Relaxed point defects in MgRh6SiAs3 (P-6m2)

Each is one defect in a periodic cell, named by the atoms that it adds and removes. Nearby atoms may have rearranged, and its site needn't be the most stable one. Unless it was free, the lattice is the bulk crystal's, which may come from another functional.

One interstitial H atom (As9HMg3Rh18Si3), relaxed in r2SCAN with the lattice free:
34
Lattice="7.2428 0 3.6049 -3.6205 -6.2804 -7.2115 -3.6205 6.2804 -7.2116" pbc="T T T"
Mg -0.032 0.01 -10.804
Rh -3.671 0.42 -10.829
Rh -3.65 -3.791 -9.021
Rh -2.192 -1.263 -9.024
As -2.08 1.154 -9.023
As -3.65 3.962 -9.021
Rh -1.492 -3.355 -7.202
Mg -0.029 -0.212 -7.218
H -0.029 1.849 -7.218
Rh -2.266 2.995 -7.228
Rh -0.037 2.432 -5.55
As -1.595 -5.118 -5.412
As 1.579 -5.106 -5.409
As -0.011 -2.366 -5.399
Rh -2.186 -1.25 -5.418
Rh 2.134 -1.263 -5.412
As -2.085 1.163 -5.417
As 2.023 1.154 -5.413
Rh -1.494 5.03 -5.412
Rh 1.424 5.045 -5.408
Rh 1.477 -3.373 -3.587
Rh -1.414 -3.286 -3.602
Si 3.601 -2.101 -3.601
Mg -0.026 0.01 -3.632
Rh 3.613 0.42 -3.607
Rh 2.086 2.907 -3.638
Si -0.038 4.179 -3.624
Rh 2.139 -1.236 -1.817
As 1.984 1.175 -1.816
As 3.574 3.915 -1.826
Rh 3.6 -3.848 -1.675
Si 3.592 -1.997 -0.007
Rh 3.592 0.436 -0.007
Rh 5.055 2.925 -0.023
